Relaxed structures from a DFT study of Mn on Ga's site at the threading edge (a-type) dislocation in GaN (P63mc)

They can include metastable forms and reference structures, such as a clean host or a free molecule. Learned potentials proposed many of the starting structures, and made any amorphous part.

The defect in the dipole's cell (Ga339MnN340, net moment 4 μB), relaxed in r2SCAN:
680
Lattice="27.1054 0 -0.0001 1.511 27.6512 -0.0001 0 0 10.3674" pbc="T T T"
Ga 4.122 4.736 -0.001
Ga 7.866 4.753 0
Ga 17.973 9.803 0.002
Ga 21.074 9.768 0.002
Ga 24.166 9.848 0.002
Ga 14.91 9.943 0.001
Ga 27.196 10.045 0.001
Ga 11.895 10.131 0
Ga 19.518 12.538 0.003
Ga 22.58 12.56 0.003
Ga 16.495 12.691 0.001
Ga 25.589 12.763 0.001
Ga 13.5 12.896 0
Ga 1.445 13.057 -0.001
Ga 10.526 13.125 0
Ga 21.038 15.25 -0.001
Ga 18.052 15.418 0
Ga 24.019 15.463 0
Ga 15.076 15.662 0.002
Ga 26.983 15.765 0.001
Ga 12.079 15.864 0.002
Ga 2.896 15.974 0.002
Ga 9.047 16.016 0.002
Ga 5.969 16.057 0.001
Ga 16.723 18.412 0.004
Ga 25.337 18.474 0.005
Ga 13.698 18.606 0.002
Ga 1.274 18.684 0.003
Ga 10.623 18.748 0.002
Ga 4.378 18.797 0.002
Ga 7.507 18.817 0.001
Ga 9.116 21.543 -0.001
N 17.977 9.814 1.947
N 21.078 9.776 1.946
N 24.171 9.857 1.945
N 14.906 9.957 1.948
N 11.878 10.148 1.945
N 27.21 10.056 1.943
N 3.035 10.379 1.924
N 8.943 10.421 1.924
N 5.988 10.652 1.9
N 19.525 12.554 1.939
N 22.574 12.576 1.938
N 16.505 12.706 1.943
N 25.579 12.777 1.94
N 13.51 12.918 1.945
N 1.434 13.07 1.938
N 10.533 13.138 1.938
N 4.437 13.296 1.93
N 7.526 13.317 1.93
N 21.037 15.274 1.922
N 18.053 15.428 1.935
N 24.015 15.473 1.934
N 15.087 15.686 1.946
N 26.97 15.785 1.943
N 12.089 15.882 1.944
N 2.884 15.992 1.94
N 9.058 16.033 1.941
N 5.969 16.071 1.94
N 19.594 18.09 1.912
N 22.463 18.111 1.911
N 16.704 18.439 1.945
N 25.352 18.497 1.944
N 13.69 18.623 1.945
N 1.28 18.697 1.944
N 4.381 18.802 1.945
N 7.51 18.822 1.946
N 10.625 18.758 1.946
N 18.648 21.142 1.946
N 23.408 21.164 1.945
N 15.502 21.302 1.947
N 26.57 21.344 1.946
N 19.521 1.53 1.961
N 16.188 1.59 1.965
N 22.862 1.576 1.965
N 12.815 1.748 1.963
N 26.254 1.728 1.963
N 2.562 1.912 1.965
N 9.42 1.927 1.966
N 5.995 2.089 1.972
N 17.881 4.278 1.959
N 21.165 4.264 1.959
N 24.475 4.337 1.96
N 14.584 4.373 1.96
N 0.733 4.497 1.962
N 11.241 4.537 1.963
N 4.169 4.71 1.971
N 7.817 4.729 1.972
N 19.524 7.008 1.954
N 22.734 7.03 1.954
N 16.322 7.074 1.954
N 25.957 7.145 1.954
N 13.12 7.215 1.955
N 2.094 7.363 1.952
N 9.892 7.416 1.953
N 5.212 7.798 1.95
N 6.781 7.809 1.951
N 12.319 21.448 1.951
N 2.675 21.484 1.951
N 9.115 21.538 1.952
N 5.898 21.551 1.952
N 17.513 23.875 1.973
N 24.557 23.89 1.972
N 14.132 24.063 1.961
N 27.96 24.082 1.961
N 4.201 24.224 1.959
N 10.806 24.212 1.959
N 7.507 24.27 1.959
N 19.348 26.46 1.972
N 22.716 26.46 1.971
N 15.936 26.637 1.964
N 26.145 26.636 1.963
N 2.446 26.815 1.962
N 12.551 26.816 1.962
N 5.832 26.969 1.964
N 9.179 26.97 1.965
N 21.031 23.626 2.094
Ga 17.85 0.669 2.588
Ga 21.193 0.667 2.588
Ga 14.471 0.826 2.591
Ga 24.586 0.823 2.591
Ga 0.889 1.002 2.592
Ga 11.084 1.005 2.591
Ga 4.309 1.173 2.589
Ga 7.68 1.174 2.589
Ga 16.216 3.436 2.591
Ga 19.52 3.376 2.59
Ga 22.832 3.421 2.591
Ga 12.88 3.588 2.591
Ga 26.187 3.565 2.591
Ga 2.484 3.752 2.595
Ga 9.498 3.77 2.595
Ga 5.995 3.968 2.596
Ga 17.908 6.119 2.592
Ga 21.135 6.103 2.592
Ga 14.684 6.216 2.591
Ga 24.375 6.175 2.591
Ga 0.53 6.332 2.59
Ga 11.448 6.378 2.59
Ga 3.82 6.532 2.591
Ga 8.175 6.554 2.592
Ga 19.519 8.843 2.595
Ga 16.4 8.913 2.595
Ga 22.651 8.864 2.595
Ga 25.759 8.979 2.596
Ga 13.323 9.057 2.595
Ga 1.701 9.187 2.596
Ga 10.291 9.247 2.596
Ga 4.611 9.554 2.589
Ga 7.378 9.571 2.588
Ga 17.977 11.642 2.596
Ga 21.057 11.6 2.595
Ga 24.134 11.684 2.595
Ga 14.944 11.798 2.594
Ga 27.153 11.896 2.593
Ga 11.945 11.998 2.592
Ga 3.007 12.198 2.592
Ga 8.973 12.242 2.591
Ga 5.988 12.408 2.591
Ga 19.508 14.362 2.595
Ga 22.578 14.383 2.595
Ga 16.497 14.536 2.593
Ga 25.583 14.605 2.592
Ga 13.524 14.765 2.592
Ga 1.438 14.899 2.592
Ga 10.529 14.97 2.592
Ga 4.446 15.1 2.593
Ga 7.507 15.121 2.593
Ga 21.036 17.045 2.591
Ga 18.048 17.236 2.592
Ga 24.02 17.279 2.592
Ga 15.13 17.532 2.594
Ga 26.937 17.62 2.594
Ga 12.116 17.72 2.592
Ga 2.86 17.815 2.593
Ga 5.952 17.892 2.592
Ga 9.053 17.857 2.592
Ga 19.828 19.849 2.574
Ga 22.229 19.87 2.573
Ga 16.979 20.269 2.587
Ga 25.085 20.32 2.587
Ga 13.861 20.456 2.586
Ga 28.22 20.522 2.587
Ga 4.306 20.631 2.588
Ga 10.693 20.59 2.588
Ga 7.504 20.652 2.589
Ga 19.191 22.942 2.606
Ga 22.874 22.961 2.606
Ga 15.764 23.129 2.585
Ga 26.315 23.167 2.585
Ga 2.564 23.315 2.587
Ga 12.432 23.282 2.587
Ga 5.865 23.386 2.588
Ga 9.144 23.374 2.588
Ga 21.031 25.531 2.595
Ga 17.602 25.718 2.583
Ga 24.469 25.73 2.584
Ga 14.205 25.899 2.588
Ga 27.886 25.915 2.589
Ga 4.168 26.065 2.589
Ga 7.506 26.113 2.588
Ga 10.836 26.054 2.588
N 17.912 6.127 4.545
N 21.129 6.114 4.545
N 14.709 6.218 4.544
N 24.35 6.183 4.544
N 0.449 6.325 4.54
N 11.533 6.366 4.541
N 3.563 6.492 4.52
N 8.437 6.512 4.521
N 19.516 8.842 4.539
N 16.403 8.906 4.539
N 22.644 8.862 4.538
N 13.341 9.043 4.537
N 25.743 8.97 4.536
N 1.662 9.168 4.531
N 10.332 9.225 4.532
N 4.539 9.54 4.501
N 7.453 9.557 4.501
N 17.968 11.63 4.535
N 21.057 11.593 4.534
N 24.141 11.673 4.533
N 14.938 11.783 4.536
N 27.158 11.882 4.533
N 11.942 11.979 4.536
N 3.004 12.194 4.523
N 8.979 12.236 4.524
N 5.989 12.372 4.511
N 19.5 14.348 4.526
N 22.588 14.369 4.526
N 16.494 14.527 4.532
N 25.589 14.597 4.53
N 13.517 14.747 4.537
N 1.444 14.889 4.531
N 10.523 14.958 4.533
N 4.453 15.083 4.528
N 7.5 15.104 4.528
N 21.038 17.014 4.504
N 18.084 17.245 4.519
N 23.989 17.289 4.519
N 15.149 17.517 4.538
N 26.92 17.61 4.536
N 12.12 17.708 4.539
N 2.855 17.806 4.536
N 9.049 17.848 4.537
N 5.949 17.885 4.536
N 20.239 19.86 4.523
N 21.82 19.872 4.522
N 17.132 20.248 4.542
N 24.936 20.302 4.541
N 13.904 20.45 4.546
N 28.178 20.52 4.545
N 4.294 20.633 4.544
N 10.703 20.589 4.545
N 7.502 20.654 4.544
N 5.864 23.4 4.549
N 9.143 23.386 4.55
N 17.844 0.703 4.557
N 21.198 0.704 4.556
N 14.468 0.854 4.554
N 24.588 0.856 4.554
N 0.889 1.032 4.556
N 11.083 1.03 4.556
N 4.314 1.206 4.56
N 7.675 1.205 4.56
N 19.519 3.397 4.552
N 22.831 3.445 4.552
N 16.216 3.457 4.552
N 12.887 3.605 4.552
N 26.18 3.587 4.552
N 2.471 3.768 4.559
N 9.511 3.782 4.56
N 5.996 4.028 4.572
N 19.19 22.94 4.586
N 22.878 22.961 4.585
N 15.772 23.128 4.554
N 26.308 23.17 4.553
N 2.56 23.33 4.55
N 12.434 23.292 4.551
N 21.032 25.593 4.584
N 17.598 25.745 4.553
N 24.473 25.761 4.553
N 14.204 25.921 4.554
N 27.887 25.942 4.553
N 4.172 26.092 4.554
N 7.505 26.134 4.553
N 10.831 26.078 4.555
Ga 4.885 7.715 5.085
Ga 7.111 7.731 5.086
Ga 16.189 1.613 5.182
Ga 19.521 1.551 5.183
Ga 22.86 1.603 5.182
Ga 12.819 1.77 5.182
Ga 26.249 1.755 5.182
Ga 2.556 1.936 5.181
Ga 9.426 1.947 5.181
Ga 5.995 2.122 5.179
Ga 17.882 4.29 5.181
Ga 21.162 4.278 5.181
Ga 14.591 4.385 5.179
Ga 24.466 4.353 5.179
Ga 0.712 4.509 5.177
Ga 11.262 4.545 5.176
Ga 4.122 4.735 5.183
Ga 7.866 4.753 5.183
Ga 19.522 7.01 5.182
Ga 22.72 7.032 5.181
Ga 16.334 7.073 5.181
Ga 25.912 7.145 5.179
Ga 13.166 7.21 5.178
Ga 1.947 7.352 5.179
Ga 10.042 7.402 5.179
Ga 17.973 9.804 5.186
Ga 21.074 9.769 5.186
Ga 24.166 9.848 5.186
Ga 14.91 9.943 5.184
Ga 27.195 10.045 5.184
Ga 11.895 10.131 5.184
Ga 3.012 10.376 5.179
Ga 8.968 10.417 5.179
Ga 5.99 10.576 5.167
Ga 19.518 12.538 5.189
Ga 22.58 12.56 5.189
Ga 16.495 12.691 5.186
Ga 25.589 12.764 5.185
Ga 13.501 12.897 5.184
Ga 1.445 13.058 5.183
Ga 10.527 13.125 5.183
Ga 4.452 13.267 5.182
Ga 7.514 13.287 5.182
Ga 21.038 15.248 5.193
Ga 18.05 15.417 5.189
Ga 24.021 15.462 5.189
Ga 15.077 15.664 5.186
Ga 26.982 15.768 5.186
Ga 12.08 15.865 5.186
Ga 2.896 15.975 5.186
Ga 9.047 16.016 5.185
Ga 5.969 16.057 5.184
Ga 19.642 18.081 5.2
Ga 22.42 18.1 5.2
Ga 16.729 18.418 5.192
Ga 25.331 18.48 5.192
Ga 13.7 18.608 5.187
Ga 1.271 18.686 5.187
Ga 10.624 18.749 5.186
Ga 4.377 18.797 5.185
Ga 7.507 18.817 5.185
Ga 18.822 21.136 5.197
Ga 23.239 21.16 5.197
Ga 15.568 21.294 5.184
Ga 26.507 21.341 5.184
Ga 2.656 21.491 5.182
Ga 9.117 21.543 5.182
Ga 12.337 21.45 5.182
Ga 5.892 21.559 5.182
Ga 21.032 23.715 5.205
Ga 17.514 23.908 5.188
Ga 24.558 23.927 5.188
Ga 14.138 24.081 5.182
Ga 27.954 24.105 5.182
Ga 4.199 24.245 5.181
Ga 10.806 24.229 5.181
Ga 7.506 24.286 5.181
Ga 19.344 26.498 5.187
Ga 22.721 26.5 5.187
Ga 15.94 26.664 5.183
Ga 26.141 26.669 5.183
Ga 2.444 26.844 5.182
Ga 12.553 26.84 5.182
Ga 5.835 26.995 5.181
Ga 9.175 26.993 5.181
N 19.521 1.529 7.148
N 16.187 1.592 7.147
N 22.863 1.578 7.147
N 12.813 1.75 7.146
N 26.255 1.73 7.146
N 2.563 1.913 7.149
N 9.42 1.928 7.149
N 17.881 4.279 7.143
N 21.165 4.264 7.142
N 24.475 4.338 7.143
N 14.583 4.374 7.144
N 0.733 4.498 7.146
N 11.24 4.538 7.147
N 19.524 7.009 7.137
N 22.734 7.031 7.137
N 16.322 7.075 7.138
N 25.957 7.146 7.138
N 13.119 7.215 7.139
N 2.094 7.363 7.135
N 9.892 7.416 7.136
N 5.212 7.798 7.134
N 6.781 7.809 7.135
N 17.977 9.815 7.131
N 21.078 9.778 7.13
N 24.17 9.859 7.129
N 14.906 9.956 7.131
N 11.877 10.147 7.129
N 27.211 10.056 7.127
N 3.035 10.378 7.107
N 8.942 10.421 7.108
N 5.988 10.652 7.084
N 19.526 12.559 7.123
N 22.573 12.581 7.122
N 16.504 12.706 7.127
N 25.581 12.777 7.124
N 13.509 12.917 7.129
N 1.435 13.069 7.121
N 10.533 13.138 7.122
N 4.438 13.295 7.113
N 7.526 13.316 7.114
N 21.037 15.291 7.11
N 18.048 15.429 7.12
N 24.021 15.473 7.119
N 15.083 15.684 7.129
N 26.973 15.782 7.126
N 12.088 15.881 7.127
N 2.886 15.991 7.124
N 9.058 16.033 7.124
N 5.97 16.07 7.124
N 19.574 18.111 7.104
N 22.485 18.129 7.103
N 16.691 18.437 7.127
N 25.365 18.495 7.126
N 13.684 18.621 7.129
N 1.285 18.695 7.127
N 4.383 18.802 7.129
N 7.51 18.822 7.129
N 10.622 18.758 7.129
N 18.583 21.139 7.113
N 23.47 21.161 7.113
N 15.488 21.299 7.134
N 26.583 21.341 7.133
N 12.313 21.448 7.135
N 2.681 21.484 7.134
N 9.113 21.538 7.136
N 5.899 21.552 7.135
N 17.487 23.891 7.144
N 24.583 23.907 7.143
N 14.125 24.065 7.141
N 27.967 24.084 7.141
N 4.203 24.225 7.142
N 10.804 24.213 7.142
N 7.507 24.27 7.142
N 15.932 26.641 7.147
N 26.15 26.641 7.147
N 2.448 26.817 7.145
N 12.549 26.817 7.146
N 5.833 26.97 7.148
N 9.178 26.97 7.148
N 5.995 2.09 7.156
N 4.169 4.71 7.154
N 7.817 4.729 7.155
N 21.031 23.638 7.185
N 19.336 26.465 7.151
N 22.729 26.465 7.15
Ga 19.911 19.939 7.694
Ga 22.146 19.957 7.693
Ga 17.846 0.671 7.78
Ga 21.196 0.67 7.78
Ga 14.469 0.829 7.775
Ga 24.588 0.826 7.775
Ga 0.89 1.003 7.775
Ga 11.083 1.006 7.775
Ga 4.309 1.173 7.773
Ga 7.68 1.175 7.773
Ga 16.215 3.437 7.775
Ga 19.52 3.376 7.775
Ga 22.832 3.422 7.775
Ga 12.879 3.589 7.775
Ga 26.187 3.566 7.775
Ga 2.484 3.752 7.779
Ga 9.498 3.77 7.779
Ga 5.995 3.968 7.779
Ga 17.908 6.119 7.776
Ga 21.135 6.104 7.776
Ga 14.684 6.216 7.775
Ga 24.375 6.176 7.775
Ga 0.53 6.332 7.774
Ga 11.448 6.378 7.774
Ga 3.82 6.532 7.775
Ga 8.175 6.554 7.776
Ga 19.519 8.844 7.779
Ga 16.401 8.914 7.779
Ga 22.65 8.865 7.779
Ga 25.759 8.979 7.779
Ga 13.323 9.057 7.779
Ga 1.701 9.187 7.78
Ga 10.291 9.247 7.779
Ga 4.611 9.554 7.772
Ga 7.378 9.571 7.772
Ga 17.978 11.645 7.779
Ga 21.057 11.603 7.779
Ga 24.133 11.687 7.779
Ga 14.944 11.797 7.778
Ga 27.153 11.895 7.776
Ga 11.945 11.997 7.776
Ga 3.008 12.198 7.775
Ga 8.973 12.241 7.775
Ga 5.988 12.407 7.775
Ga 19.51 14.372 7.778
Ga 22.576 14.393 7.778
Ga 16.496 14.536 7.777
Ga 25.585 14.605 7.776
Ga 13.522 14.764 7.776
Ga 1.44 14.898 7.776
Ga 10.528 14.969 7.776
Ga 4.447 15.099 7.777
Ga 7.507 15.12 7.777
Ga 21.036 17.085 7.765
Ga 18.052 17.246 7.775
Ga 24.018 17.289 7.775
Ga 15.125 17.53 7.777
Ga 26.942 17.618 7.777
Ga 12.113 17.719 7.776
Ga 2.863 17.814 7.777
Ga 5.953 17.892 7.776
Ga 9.052 17.857 7.776
Ga 16.974 20.262 7.778
Ga 25.089 20.313 7.778
Ga 1.121 20.52 7.771
Ga 13.854 20.455 7.77
Ga 4.309 20.63 7.772
Ga 10.69 20.589 7.772
Ga 7.504 20.652 7.773
Ga 19.121 22.919 7.79
Ga 22.944 22.939 7.789
Ga 15.75 23.127 7.77
Ga 26.33 23.164 7.771
Ga 2.567 23.315 7.77
Ga 12.428 23.282 7.77
Ga 5.866 23.386 7.771
Ga 9.143 23.374 7.771
Ga 21.032 25.56 7.794
Ga 17.594 25.723 7.779
Ga 24.478 25.736 7.779
Ga 14.202 25.9 7.773
Ga 27.889 25.916 7.774
Ga 4.169 26.065 7.772
Ga 7.506 26.114 7.772
Ga 10.835 26.055 7.772
N 17.832 0.716 9.744
N 21.21 0.717 9.744
N 14.465 0.856 9.739
N 24.591 0.858 9.738
N 0.891 1.033 9.739
N 11.082 1.031 9.739
N 4.314 1.206 9.744
N 7.674 1.206 9.744
N 19.519 3.4 9.736
N 22.834 3.45 9.735
N 16.212 3.461 9.736
N 12.886 3.606 9.736
N 26.181 3.588 9.736
N 2.472 3.768 9.743
N 9.511 3.782 9.743
N 17.911 6.128 9.729
N 21.129 6.114 9.729
N 14.708 6.22 9.728
N 24.351 6.184 9.727
N 0.45 6.325 9.724
N 11.533 6.367 9.724
N 3.563 6.492 9.704
N 8.437 6.512 9.705
N 19.516 8.842 9.723
N 16.402 8.906 9.722
N 22.644 8.862 9.722
N 13.34 9.043 9.721
N 25.743 8.97 9.719
N 1.663 9.168 9.715
N 10.332 9.225 9.716
N 4.539 9.54 9.685
N 7.453 9.556 9.685
N 17.968 11.63 9.718
N 21.057 11.593 9.718
N 24.141 11.673 9.717
N 14.938 11.783 9.72
N 27.158 11.882 9.717
N 11.942 11.978 9.72
N 3.004 12.193 9.707
N 8.979 12.235 9.707
N 5.989 12.372 9.695
N 19.5 14.346 9.709
N 22.588 14.368 9.709
N 16.493 14.526 9.716
N 25.59 14.596 9.715
N 13.515 14.744 9.721
N 1.446 14.887 9.715
N 10.522 14.958 9.717
N 4.453 15.082 9.712
N 7.5 15.104 9.712
N 21.038 17.012 9.683
N 18.083 17.243 9.706
N 23.99 17.287 9.706
N 15.143 17.511 9.722
N 26.926 17.604 9.72
N 12.118 17.706 9.723
N 2.858 17.804 9.72
N 9.048 17.847 9.721
N 5.949 17.884 9.72
N 20.242 19.863 9.743
N 21.818 19.876 9.743
N 17.112 20.232 9.737
N 24.955 20.286 9.736
N 13.896 20.447 9.731
N 28.186 20.517 9.729
N 4.296 20.633 9.728
N 10.7 20.588 9.729
N 7.502 20.654 9.728
N 19.056 22.902 9.723
N 23.01 22.926 9.722
N 15.742 23.13 9.738
N 26.338 23.172 9.737
N 2.568 23.33 9.734
N 12.425 23.293 9.735
N 5.865 23.4 9.733
N 9.141 23.386 9.733
N 17.594 25.744 9.745
N 21.033 25.676 9.728
N 24.478 25.761 9.745
N 14.2 25.922 9.738
N 27.89 25.943 9.738
N 4.173 26.093 9.738
N 7.505 26.135 9.737
N 10.83 26.079 9.738
N 5.996 4.029 9.755
Ga 4.885 7.715 10.269
Ga 7.111 7.731 10.27
Mn 21.03 23.638 10.333
Ga 19.521 1.55 10.361
Ga 16.186 1.617 10.365
Ga 22.863 1.607 10.365
Ga 12.818 1.77 10.365
Ga 26.249 1.755 10.365
Ga 2.557 1.936 10.365
Ga 9.426 1.948 10.365
Ga 5.995 2.122 10.362
Ga 17.881 4.29 10.364
Ga 21.163 4.278 10.364
Ga 14.59 4.387 10.363
Ga 24.468 4.355 10.363
Ga 0.712 4.509 10.36
Ga 11.262 4.546 10.36
Ga 19.522 7.01 10.365
Ga 22.72 7.033 10.365
Ga 16.333 7.073 10.364
Ga 25.912 7.146 10.363
Ga 13.166 7.211 10.362
Ga 1.947 7.352 10.363
Ga 10.042 7.402 10.363
Ga 3.013 10.376 10.362
Ga 8.968 10.417 10.362
Ga 5.99 10.575 10.351
Ga 4.452 13.267 10.366
Ga 7.514 13.287 10.366
Ga 19.646 18.098 10.351
Ga 22.416 18.117 10.352
Ga 18.819 21.123 10.361
Ga 23.24 21.148 10.36
Ga 15.562 21.292 10.359
Ga 26.512 21.339 10.359
Ga 2.659 21.491 10.365
Ga 12.334 21.45 10.365
Ga 5.893 21.559 10.366
Ga 17.497 23.891 10.363
Ga 24.574 23.911 10.363
Ga 14.128 24.081 10.365
Ga 27.964 24.106 10.366
Ga 4.202 24.246 10.365
Ga 10.803 24.23 10.365
Ga 7.506 24.287 10.365
Ga 19.362 26.496 10.36
Ga 22.703 26.498 10.36
Ga 15.941 26.664 10.366
Ga 26.139 26.668 10.366
Ga 2.445 26.846 10.366
Ga 12.552 26.842 10.366
Ga 5.836 26.996 10.364
Ga 9.175 26.994 10.364
